Relaxed structures from a DFT study of a C vacancy near the interface of SiO2 on the polar faces of 4H-SiC

They can include metastable forms and reference structures, such as a clean host or a free molecule. Learned potentials proposed many of the starting structures, and made any amorphous part.

A periodic cell (C90H8O63Si120, net moment 2 μB), relaxed in HSE06:
281
Lattice="11.0972 0 0 -0.4268 11.089 0 -0.8096 0.6209 25.9901" pbc="T T T"
C 4.069 4.628 0.44
C 0.959 5.292 0.647
C 3.178 7.657 0.578
C 7.952 1.064 0.744
C 4.927 1.657 0.653
C 6.152 6.878 0.697
C 8.275 9.042 0.71
C 10.847 0.123 0.777
C 1.879 2.385 0.767
C 9.999 3.064 0.796
C 7.015 3.916 0.801
C 9.192 6.079 0.814
C 0.191 8.296 0.806
C 5.304 9.837 0.784
C 2.32 10.567 0.759
Si 2.744 5.86 0.97
Si 3.612 2.922 1.23
Si 5.703 5.154 1.295
Si 4.876 8.103 1.325
Si 1.905 8.818 1.34
Si 7.033 10.341 1.278
Si 1.458 0.664 1.389
Si 6.585 2.197 1.366
Si 0.601 3.586 1.38
Si 8.727 4.335 1.4
Si -0.195 6.581 1.424
Si 7.857 7.329 1.351
Si 9.987 9.503 1.381
Si 4.031 11.063 1.364
Si 9.626 1.375 1.506
C 6.574 2.181 3.248
C 3.588 2.951 3.164
C 5.626 5.159 3.198
C 7.897 7.322 3.234
C 4.897 8.118 3.212
C 1.941 8.772 3.227
C 7.038 10.329 3.194
C 4.031 11.07 3.242
C 1.469 0.656 3.267
C 9.589 1.387 3.338
C 0.58 3.586 3.26
C 8.708 4.376 3.27
C -0.119 6.54 3.279
C 10.013 9.514 3.261
Si 6.611 8.587 3.834
Si 6.169 0.449 3.864
Si 3.172 1.205 3.86
Si 0.198 1.879 3.923
Si 8.287 2.644 3.894
Si 5.275 3.419 3.852
Si 2.263 4.133 3.886
Si 10.44 4.843 3.891
Si 7.397 5.617 3.856
Si 4.361 6.447 3.88
Si 1.669 6.984 3.889
Si 9.634 7.787 3.881
Si 3.619 9.336 3.862
Si 0.637 9.998 3.879
Si 8.73 10.748 3.9
C 7.434 5.599 5.744
C 6.595 8.569 5.733
C 6.172 0.423 5.755
C 3.185 1.177 5.761
C 0.198 1.892 5.796
C 8.294 2.634 5.772
C 5.303 3.39 5.751
C 2.334 4.109 5.784
C 10.444 4.845 5.77
C 4.456 6.355 5.769
C 1.512 7.064 5.774
C 9.598 7.798 5.763
C 3.615 9.311 5.758
C 0.632 10.021 5.772
C 8.729 10.75 5.779
Si 1.484 0.665 6.402
Si 9.577 1.393 6.385
Si 6.582 2.144 6.378
Si 3.611 2.887 6.406
Si 0.63 3.619 6.398
Si 8.725 4.363 6.37
Si 5.729 5.116 6.371
Si 2.767 5.836 6.419
Si -0.205 6.571 6.371
Si 7.87 7.329 6.356
Si 4.891 8.079 6.384
Si 1.92 8.795 6.393
Si 10.019 9.526 6.394
Si 7.018 10.281 6.395
Si 4.04 11.031 6.391
C 8.731 4.359 8.248
C -0.207 6.579 8.247
C 7.866 7.334 8.232
C 1.482 0.669 8.291
C 9.577 1.39 8.257
C 6.581 2.128 8.26
C 3.617 2.883 8.299
C 0.64 3.625 8.27
C 5.728 5.112 8.252
C 2.764 5.838 8.304
C 4.891 8.07 8.274
C 1.914 8.797 8.283
C 10.016 9.533 8.278
C 7.016 10.282 8.286
C 4.037 11.024 8.288
Si 6.993 3.858 8.838
Si 9.166 6.116 8.823
Si 7.875 0.919 8.916
Si 4.886 1.651 8.947
Si 1.911 2.399 8.929
Si 10.037 3.104 8.853
Si 4.038 4.605 8.931
Si 1.053 5.344 8.92
Si 6.168 6.833 8.89
Si 3.193 7.567 8.925
Si 0.203 8.299 8.9
Si 8.3 9.047 8.9
Si 5.312 9.788 8.926
Si 2.335 10.523 8.917
Si -0.662 11.265 8.906
C 10.052 3.092 10.711
C 6.985 3.847 10.687
C 9.164 6.12 10.67
C 7.879 0.922 10.824
C 1.909 2.408 10.832
C 4.042 4.607 10.832
C 1.052 5.34 10.825
C 6.168 6.83 10.785
C 3.196 7.568 10.826
C 0.196 8.294 10.789
C 8.297 9.045 10.793
C 5.311 9.785 10.827
C 2.33 10.524 10.804
C -0.667 11.273 10.796
C 4.883 1.649 10.872
Si 8.733 4.354 11.092
Si 1.473 0.674 11.408
Si 5.775 5.092 11.391
Si -0.257 6.56 11.397
Si 7.885 7.299 11.386
Si 1.898 8.799 11.418
Si 10.015 9.541 11.392
Si 7.022 10.28 11.439
Si 9.588 1.424 11.454
Si 6.608 2.163 11.453
Si 3.603 2.899 11.504
Si 0.603 3.619 11.458
Si 2.766 5.843 11.456
Si 4.904 8.06 11.465
Si 4.024 10.997 11.482
C 8.741 4.337 12.815
C 1.476 0.676 13.264
C 5.82 5.08 13.269
C -0.284 6.53 13.295
C 7.903 7.267 13.28
C 1.878 8.794 13.291
C 10.017 9.556 13.26
C 7.021 10.278 13.326
C 9.583 1.45 13.428
C 6.622 2.176 13.382
C 0.564 3.623 13.408
C 2.785 5.857 13.358
C 4.921 8.053 13.405
C 4.02 10.978 13.403
C 3.583 2.919 13.462
Si 10.195 4.79 13.843
Si 7.64 5.435 13.791
Si 9.597 7.812 13.842
Si 8.358 2.88 13.873
Si 4.556 6.296 13.921
Si 1.421 7.07 13.892
Si 0.618 10.043 13.881
Si 8.73 10.772 13.926
Si 6.17 0.427 13.964
Si 3.161 1.145 13.961
Si 0.225 1.87 13.991
Si 5.35 3.413 13.96
Si 2.246 4.194 14.038
Si 6.666 8.524 13.957
Si 3.556 9.212 14.032
C 8.722 4.405 15.131
H 1.26 7.141 15.339
O 4.792 6.159 15.549
O 9.541 7.941 15.472
O 0.669 10.21 15.525
O 6.061 0.438 15.579
O 2.951 1.024 15.59
O 5.51 3.627 15.59
O 6.994 8.558 15.587
O 3.322 8.935 15.648
O 8.737 10.509 15.556
O 0.426 1.653 15.651
O 1.989 4.482 15.652
Si 8.489 8.999 16.121
Si 1.527 0.539 16.214
H 8.705 4.445 16.216
Si 5.179 4.911 16.516
Si 6.215 0.745 17.142
H 10.393 1.758 17.084
Si 2.393 5.132 17.086
O 2.435 6.746 17.085
Si 3.07 8.241 17.107
O 7.446 1.77 17.319
O 3.872 4.569 17.4
O 4.883 1.46 17.739
O 6.262 5.271 17.653
O 8.749 8.94 17.688
O 4.527 8.182 17.788
O 1.221 11.488 17.814
O 10.012 1.543 17.944
O 6.06 10.403 17.86
O 2.074 9.091 18.058
O 1.494 4.581 18.311
Si 8.601 2.153 18.379
O 8.706 3.775 18.502
Si 5.569 9.065 18.633
O 8.938 6.473 18.704
Si 8.382 7.981 18.93
Si 1.471 10.314 18.931
O 6.772 8.069 19.037
Si 4.542 2.212 19.136
Si 5.866 5.032 19.247
O 2.98 2.599 19.262
O 5.466 3.481 19.415
Si 8.684 5.067 19.479
Si 1.874 3.703 19.633
O 0.06 10.016 19.645
H 4.82 5.933 19.72
O 8.166 1.458 19.774
O 4.851 9.55 19.98
O 7.211 5.221 20.128
O 0.521 2.999 20.173
O 2.502 10.65 20.156
O 4.946 1.157 20.279
O 9.043 8.585 20.257
O 9.777 4.842 20.639
Si 4.051 10.758 20.663
Si 10.085 9.685 20.806
O 2.425 4.654 20.851
Si 8.667 1.159 21.273
Si -0.518 3.588 21.279
O 9.237 10.969 21.301
O 9.541 2.45 21.729
O 1.042 6.687 21.754
O -0.238 9.014 22.06
O 7.343 0.935 22.199
Si 1.651 5.237 22.155
O 4.522 10.668 22.21
O 0.413 4.207 22.472
Si 0.188 7.631 22.752
Si 5.622 11.518 23.058
O 9.951 6.804 23.202
O 2.553 5.481 23.475
O 5.208 1.537 23.846
O 1.157 7.921 24.026
O 8.765 4.471 24.108
O 4.18 3.699 24.193
O 9.726 2.049 24.339
O 5.088 6.021 24.286
O 3.948 8.219 24.251
O 6.69 8.255 24.296
O 2.364 10.154 24.294
O 6.174 10.652 24.292
O -0.007 11.291 24.343
O 2.62 1.621 24.386
O 8.718 10.389 24.356
Si 9.551 5.875 24.455
Si 3.715 5.166 24.561
Si 2.449 8.604 24.726
Si 4.086 2.216 24.755
Si 5.32 7.537 24.816
Si 7.323 9.683 24.846
Si 1.495 11.351 24.906
Si 9.625 11.651 24.906
Si 8.763 3.139 25.064
O -0.142 5.596 25.246
O 7.412 2.168 25.358
O 8.564 6.782 25.372
H 0.985 3.01 25.663
H 6.23 4.528 25.697
H -0.638 8.878 25.701
H 4.469 10.477 25.681

A periodic cell (C90H8O63Si120, charge -1, net moment 1 μB), relaxed in HSE06:
281
Lattice="11.0972 0 0 -0.4268 11.089 0 -0.8096 0.6209 25.9901" pbc="T T T"
C 4.112 4.663 0.423
C 1.908 2.405 0.649
C 3.222 7.707 0.587
C 4.933 1.683 0.663
C 9.951 3.074 0.728
Si 0.618 3.757 0.659
C 6.183 6.898 0.703
C 8.289 9.064 0.727
C 10.849 0.157 0.78
C 7.94 1.064 0.784
C 7.034 3.931 0.814
Si 2.792 5.918 0.816
C 9.272 6.064 0.817
C 0.198 8.319 0.839
C 5.317 9.867 0.797
C 2.318 10.596 0.763
C 1.183 5.44 1.107
Si 3.599 2.966 1.22
Si 5.742 5.173 1.301
Si 7.908 7.332 1.345
Si 4.909 8.134 1.337
Si 7.041 10.359 1.309
Si 1.453 0.727 1.381
Si 6.588 2.216 1.392
Si 8.755 4.343 1.414
Si 1.909 8.839 1.352
Si 10 9.536 1.399
Si 4.03 11.089 1.372
Si 9.638 1.424 1.505
Si -0.142 6.603 1.51
C 3.561 3.038 3.153
C 5.695 5.167 3.2
C 7.886 7.347 3.237
C 4.899 8.14 3.219
C 1.934 8.74 3.241
C 7.034 10.349 3.216
C 1.463 0.688 3.261
C 9.582 1.421 3.341
C 6.558 2.199 3.268
C 0.557 3.618 3.301
C 8.707 4.384 3.282
C 10.003 9.548 3.278
C 4.013 11.095 3.25
C -0.236 6.596 3.358
Si 5.267 3.45 3.848
Si 4.431 6.426 3.848
Si 6.606 8.607 3.84
Si 6.157 0.467 3.871
Si 3.151 1.258 3.852
Si 0.198 1.953 3.91
Si 8.282 2.667 3.901
Si 2.17 4.218 3.863
Si 10.438 4.838 3.893
Si 7.425 5.629 3.859
Si 1.535 6.933 3.918
Si 9.59 7.828 3.915
Si 3.603 9.342 3.866
Si 0.633 10.019 3.879
Si 8.73 10.789 3.905
C 6.585 8.593 5.743
C 6.159 0.445 5.763
C 3.172 1.211 5.76
C 0.186 1.905 5.808
C 8.285 2.658 5.784
C 5.294 3.417 5.752
C 2.33 4.154 5.778
C 10.419 4.879 5.795
C 7.428 5.625 5.755
C 4.448 6.38 5.757
C 1.489 7.091 5.8
C 9.572 7.838 5.796
C 3.602 9.333 5.765
C 0.623 10.047 5.778
C 8.717 10.781 5.789
Si 1.468 0.694 6.399
Si 9.573 1.42 6.389
Si 6.572 2.169 6.377
Si 3.596 2.926 6.395
Si 0.618 3.648 6.376
Si 8.717 4.389 6.378
Si 5.72 5.143 6.367
Si 2.756 5.863 6.413
Si -0.231 6.596 6.383
Si 7.855 7.354 6.369
Si 4.88 8.1 6.378
Si 1.904 8.819 6.395
Si 10.006 9.558 6.402
Si 7.009 10.306 6.395
Si 4.024 11.059 6.386
C 7.853 7.355 8.248
C 1.474 0.691 8.298
C 9.566 1.414 8.267
C 6.57 2.15 8.265
C 3.606 2.907 8.299
C 0.632 3.648 8.268
C 8.717 4.379 8.264
C 5.717 5.135 8.255
C 2.756 5.864 8.308
C -0.221 6.604 8.264
C 4.88 8.091 8.276
C 1.903 8.822 8.29
C 10.007 9.561 8.29
C 7.007 10.304 8.292
C 4.026 11.046 8.29
Si 6.982 3.88 8.84
Si 9.154 6.136 8.83
Si 7.866 0.942 8.916
Si 4.874 1.674 8.941
Si 1.9 2.423 8.925
Si 10.031 3.128 8.852
Si 4.027 4.628 8.927
Si 1.043 5.364 8.916
Si 6.156 6.854 8.892
Si 3.182 7.59 8.924
Si 0.193 8.323 8.904
Si 8.291 9.069 8.902
Si 5.301 9.81 8.922
Si 2.324 10.546 8.918
Si -0.671 11.291 8.909
C 10.045 3.11 10.716
C 6.975 3.864 10.693
C 9.154 6.138 10.68
C 7.871 0.941 10.83
C 1.901 2.426 10.836
C 4.033 4.625 10.835
C 1.045 5.358 10.828
C 6.158 6.848 10.791
C 3.188 7.587 10.83
C 0.188 8.314 10.797
C 8.289 9.063 10.799
C 5.303 9.803 10.83
C 2.321 10.543 10.809
C -0.674 11.293 10.804
C 4.874 1.667 10.873
Si 8.725 4.371 11.093
Si 1.466 0.693 11.41
Si 5.765 5.109 11.391
Si -0.264 6.577 11.395
Si 7.875 7.316 11.386
Si 1.891 8.817 11.419
Si 10.007 9.56 11.394
Si 7.015 10.297 11.437
Si 9.58 1.442 11.455
Si 6.599 2.18 11.451
Si 3.594 2.915 11.501
Si 0.596 3.637 11.457
Si 2.758 5.861 11.454
Si 4.895 8.079 11.464
Si 4.015 11.015 11.48
C 8.733 4.35 12.817
C 1.47 0.689 13.27
C 5.814 5.093 13.272
C -0.29 6.543 13.297
C 7.896 7.281 13.282
C 1.873 8.808 13.295
C 10.01 9.57 13.265
C 7.016 10.29 13.327
C 9.577 1.464 13.438
C 6.615 2.189 13.386
C 0.557 3.636 13.413
C 2.78 5.872 13.36
C 4.915 8.068 13.408
C 4.013 10.992 13.405
C 3.577 2.931 13.465
Si 10.188 4.804 13.843
Si 7.634 5.449 13.791
Si 9.592 7.824 13.84
Si 8.351 2.893 13.875
Si 4.551 6.31 13.92
Si 1.415 7.083 13.892
Si 0.612 10.056 13.882
Si 8.724 10.784 13.932
Si 6.165 0.437 13.958
Si 3.154 1.157 13.967
Si 0.22 1.883 13.997
Si 5.343 3.425 13.959
Si 2.243 4.206 14.032
Si 6.66 8.536 13.957
Si 3.551 9.227 14.031
C 8.715 4.42 15.133
H 1.253 7.154 15.339
O 9.539 7.947 15.471
O 0.662 10.215 15.528
O 6.063 0.428 15.574
O 2.944 1.029 15.599
O 5.507 3.636 15.591
O 1.998 4.486 15.649
O 4.794 6.172 15.55
O 6.99 8.563 15.589
O 8.73 10.513 15.564
O 0.424 1.659 15.66
O 3.323 8.949 15.651
Si 8.486 9 16.123
Si 1.521 0.539 16.223
H 8.698 4.459 16.218
Si 5.186 4.924 16.514
Si 6.23 0.719 17.135
H 10.399 1.746 17.072
Si 2.401 5.139 17.078
O 2.434 6.753 17.077
Si 3.077 8.243 17.103
O 7.455 1.747 17.315
O 3.881 4.587 17.403
O 6.273 5.276 17.65
O 4.897 1.42 17.739
O 8.753 8.921 17.69
O 4.536 8.168 17.779
O 6.087 10.374 17.843
O 1.205 11.467 17.825
O 10.02 1.513 17.929
O 2.087 9.085 18.066
O 1.502 4.58 18.296
Si 8.612 2.115 18.379
O 8.709 3.737 18.504
Si 5.583 9.046 18.622
O 8.945 6.439 18.689
Si 8.392 7.948 18.924
Si 1.474 10.298 18.945
O 6.781 8.043 19.034
Si 4.56 2.192 19.125
O 3 2.583 19.217
Si 5.884 5.015 19.242
O 5.49 3.46 19.386
Si 8.7 5.034 19.474
Si 1.896 3.685 19.601
H 4.837 5.907 19.73
O 0.084 9.967 19.689
O 8.187 1.397 19.765
O 4.861 9.546 19.959
O 0.543 2.962 20.11
O 7.228 5.197 20.125
O 2.515 10.647 20.157
O 4.954 1.152 20.285
O 9.06 8.532 20.255
O 9.801 4.8 20.622
Si 4.065 10.748 20.661
O 2.463 4.624 20.818
Si -0.998 9.616 20.84
Si -0.482 3.536 21.237
Si 8.689 1.107 21.27
O 9.244 10.905 21.314
O 9.586 2.394 21.685
O 1.073 6.635 21.76
Si 1.689 5.183 22.139
O -0.257 8.917 22.099
O 7.358 0.906 22.187
O 4.545 10.637 22.199
O 0.471 4.128 22.41
Si 0.207 7.537 22.792
Si 5.638 11.492 23.057
O 10.015 6.656 23.24
O 2.596 5.418 23.455
O 5.209 1.51 23.819
O 8.435 4.42 24.027
O 1.207 7.854 24.041
O 4.264 3.7 24.211
O 9.58 2.029 24.308
O 5.108 6.055 24.259
O 6.75 8.236 24.33
O 3.983 8.267 24.261
O 2.304 10.15 24.269
O 6.192 10.622 24.281
O -0.012 11.396 24.336
O 2.667 1.616 24.372
Si 9.507 5.641 24.401
O 8.747 10.381 24.37
Si 3.767 5.164 24.553
Si 2.469 8.619 24.728
Si 4.127 2.215 24.766
Si 5.348 7.555 24.828
Si 10.033 0.596 24.913
Si 7.354 9.684 24.868
Si 1.49 11.377 24.909
Si 8.598 3.122 25.021
O -0.334 4.826 24.993
O 7.288 2.136 25.377
O 8.72 6.683 25.387
H 1.211 2.845 25.563
H 6.255 4.533 25.71
H -0.654 8.853 25.739
H 4.49 10.503 25.695

A periodic cell (C90H8O63Si120, charge -2), relaxed in HSE06:
281
Lattice="11.0972 0 0 -0.4268 11.089 0 -0.8096 0.6209 25.9901" pbc="T T T"
C 4.16 4.66 0.446
C 3.258 7.725 0.601
C 4.957 1.685 0.665
C 1.937 2.416 0.669
C 10.015 3.08 0.749
Si 0.689 3.812 0.748
C 6.215 6.895 0.705
C 8.314 9.059 0.728
C 10.874 0.15 0.788
C 7.982 1.067 0.784
C 7.091 3.92 0.793
C 9.323 6.062 0.837
C 5.352 9.886 0.787
C 2.338 10.596 0.774
C 0.225 8.307 0.855
Si 3.63 2.98 1.226
Si 2.989 5.956 1.188
Si 5.794 5.15 1.291
C 1.311 5.456 1.289
Si 4.937 8.155 1.327
Si 7.071 10.363 1.309
Si 1.477 0.733 1.387
Si 6.619 2.215 1.382
Si 8.796 4.335 1.418
Si 7.937 7.326 1.356
Si 1.938 8.828 1.36
Si 10.025 9.524 1.405
Si 4.052 11.092 1.373
Si 9.672 1.427 1.516
Si -0.08 6.587 1.554
C 3.556 3.062 3.155
C 5.76 5.14 3.185
C 7.879 7.346 3.243
C 4.914 8.152 3.203
C 7.041 10.342 3.217
C 1.466 0.677 3.269
C 6.563 2.186 3.261
C 0.537 3.595 3.333
C 8.712 4.37 3.287
C 1.935 8.701 3.251
C 10.005 9.541 3.285
C 4.011 11.093 3.251
C 9.584 1.409 3.35
C -0.292 6.595 3.392
Si 4.385 6.373 3.62
Si 3.15 1.27 3.848
Si 5.274 3.451 3.832
Si 2.131 4.298 3.839
Si 6.599 8.599 3.834
Si 6.157 0.458 3.863
Si 0.194 1.937 3.927
Si 8.281 2.657 3.898
Si 10.423 4.823 3.903
Si 7.436 5.62 3.855
Si 1.477 6.862 3.936
Si 9.566 7.828 3.927
Si 3.602 9.322 3.856
Si 0.64 9.999 3.88
Si 8.73 10.781 3.905
C 5.285 3.406 5.741
C 4.406 6.361 5.662
C 6.57 8.582 5.74
C 6.151 0.437 5.76
C 3.163 1.204 5.76
C 0.174 1.89 5.824
C 8.275 2.65 5.786
C 2.309 4.142 5.777
C 10.403 4.871 5.808
C 7.417 5.62 5.755
C 1.457 7.088 5.818
C 9.553 7.838 5.81
C 3.587 9.325 5.758
C 0.612 10.039 5.782
C 8.706 10.772 5.792
Si 5.687 5.146 6.32
Si 4.855 8.068 6.33
Si 1.461 0.684 6.398
Si 9.561 1.41 6.389
Si 6.559 2.163 6.366
Si 3.58 2.925 6.378
Si 0.608 3.639 6.37
Si 8.702 4.384 6.377
Si 2.741 5.855 6.382
Si -0.251 6.593 6.388
Si 7.839 7.348 6.366
Si 1.889 8.807 6.389
Si 9.995 9.553 6.402
Si 6.995 10.293 6.388
Si 4.013 11.048 6.374
C 5.697 5.132 8.231
C 7.837 7.348 8.249
C 1.464 0.683 8.302
C 9.552 1.406 8.27
C 6.556 2.143 8.26
C 3.594 2.901 8.293
C 0.617 3.641 8.27
C 8.701 4.373 8.267
C 2.743 5.858 8.297
C -0.239 6.598 8.272
C 4.862 8.076 8.252
C 1.89 8.816 8.291
C 9.995 9.556 8.295
C 6.993 10.296 8.289
C 4.013 11.037 8.284
Si 10.017 3.122 8.848
Si 6.962 3.877 8.824
Si 9.138 6.129 8.828
Si 7.85 0.935 8.908
Si 4.859 1.667 8.929
Si 1.888 2.418 8.917
Si 4.012 4.624 8.91
Si 1.032 5.359 8.905
Si 6.137 6.846 8.875
Si 3.169 7.58 8.909
Si 0.18 8.316 8.9
Si 8.277 9.062 8.896
Si 5.285 9.795 8.903
Si 2.313 10.538 8.913
Si -0.682 11.285 8.906
C 10.03 3.104 10.716
C 6.958 3.861 10.683
C 9.139 6.132 10.68
C 7.856 0.935 10.827
C 1.888 2.421 10.834
C 4.019 4.619 10.827
C 1.032 5.353 10.825
C 6.143 6.842 10.782
C 3.174 7.581 10.824
C 0.175 8.309 10.798
C 8.276 9.058 10.798
C 5.289 9.795 10.82
C 2.309 10.537 10.809
C -0.687 11.288 10.805
C 4.86 1.66 10.868
Si 8.708 4.365 11.084
Si 1.454 0.688 11.404
Si 9.566 1.437 11.448
Si 6.584 2.176 11.441
Si 0.583 3.632 11.45
Si 5.749 5.104 11.38
Si 2.745 5.855 11.444
Si -0.277 6.572 11.388
Si 7.859 7.311 11.378
Si 1.879 8.811 11.413
Si 9.995 9.555 11.389
Si 7 10.29 11.428
Si 3.582 2.911 11.491
Si 4.881 8.072 11.453
Si 4.003 11.009 11.471
C 8.718 4.344 12.811
C 1.458 0.684 13.268
C 5.8 5.089 13.265
C -0.303 6.538 13.294
C 7.881 7.276 13.278
C 1.861 8.803 13.293
C 9.997 9.565 13.264
C 7.003 10.286 13.323
C 9.564 1.459 13.436
C 6.602 2.185 13.38
C 0.545 3.632 13.412
C 2.767 5.867 13.355
C 4.902 8.063 13.402
C 4.002 10.988 13.402
C 3.564 2.927 13.462
Si 10.174 4.799 13.836
Si 7.619 5.444 13.783
Si 9.578 7.819 13.834
Si 8.337 2.889 13.868
Si 4.538 6.306 13.912
Si 1.402 7.077 13.887
Si 0.599 10.051 13.878
Si 8.71 10.78 13.925
Si 6.154 0.435 13.953
Si 3.143 1.153 13.96
Si 0.207 1.879 13.992
Si 5.331 3.422 13.951
Si 2.231 4.202 14.029
Si 6.647 8.532 13.951
Si 3.54 9.222 14.025
C 8.7 4.415 15.127
H 1.243 7.147 15.335
O 4.783 6.171 15.544
O 9.524 7.941 15.467
O 0.651 10.211 15.527
O 6.061 0.433 15.572
O 2.935 1.024 15.595
O 5.497 3.634 15.586
O 1.989 4.485 15.65
O 6.976 8.56 15.586
O 3.317 8.949 15.65
O 8.716 10.509 15.559
O 0.414 1.655 15.657
Si 8.472 8.997 16.117
Si 1.512 0.536 16.219
H 8.684 4.456 16.212
Si 5.179 4.923 16.506
Si 6.221 0.727 17.133
H 10.39 1.753 17.061
Si 2.396 5.14 17.077
O 2.432 6.754 17.077
Si 3.073 8.245 17.102
O 7.447 1.753 17.324
O 3.876 4.588 17.399
O 6.268 5.279 17.641
O 4.886 1.431 17.73
O 8.743 8.922 17.684
O 4.532 8.173 17.782
O 6.074 10.383 17.847
O 1.201 11.467 17.822
O 10.016 1.523 17.921
O 2.086 9.088 18.067
O 1.501 4.588 18.301
Si 8.61 2.122 18.383
O 8.707 3.745 18.506
Si 5.575 9.053 18.629
O 8.94 6.448 18.694
Si 8.388 7.958 18.926
Si 1.474 10.303 18.947
O 6.776 8.053 19.037
Si 4.553 2.199 19.12
O 2.994 2.593 19.222
Si 5.879 5.021 19.234
O 5.486 3.466 19.377
Si 8.697 5.041 19.479
Si 1.894 3.699 19.614
H 4.832 5.913 19.718
O 0.085 9.972 19.688
O 8.196 1.404 19.769
O 4.856 9.55 19.967
O 0.539 2.979 20.122
O 7.22 5.204 20.119
O 2.517 10.657 20.154
O 4.957 1.157 20.272
O 9.058 8.548 20.252
O 9.796 4.811 20.627
Si 4.066 10.759 20.67
O 2.463 4.634 20.828
Si -0.994 9.622 20.848
Si 8.695 1.116 21.278
Si -0.482 3.554 21.255
O 9.253 10.916 21.313
O 9.586 2.407 21.69
O 1.079 6.647 21.759
O -0.252 8.92 22.097
O 7.362 0.916 22.185
Si 1.698 5.201 22.158
O 4.549 10.663 22.204
O 0.472 4.147 22.424
Si 0.222 7.547 22.807
Si 5.649 11.508 23.073
O 10.031 6.665 23.249
O 2.605 5.441 23.462
O 5.237 1.536 23.832
O 8.529 4.418 24.04
O 1.214 7.857 24.05
O 4.231 3.704 24.204
O 9.652 2.034 24.314
O 5.12 6.044 24.266
O 6.759 8.241 24.32
O 3.995 8.25 24.266
O 2.328 10.129 24.282
O 6.209 10.623 24.277
O 0.013 11.363 24.344
O 2.687 1.593 24.373
Si 9.557 5.666 24.441
O 8.757 10.39 24.367
Si 3.762 5.175 24.586
Si 4.131 2.224 24.775
Si 5.364 7.546 24.834
Si 2.482 8.594 24.762
Si 7.37 9.681 24.871
Si 1.515 11.354 24.922
Si 9.637 11.678 24.924
Si 8.674 3.124 25.044
O -0.266 4.932 25.083
O 7.363 2.128 25.376
O 8.722 6.693 25.398
H 1.209 2.872 25.577
H 6.313 4.515 25.69
H 4.516 10.531 25.686
H -0.634 8.822 25.757
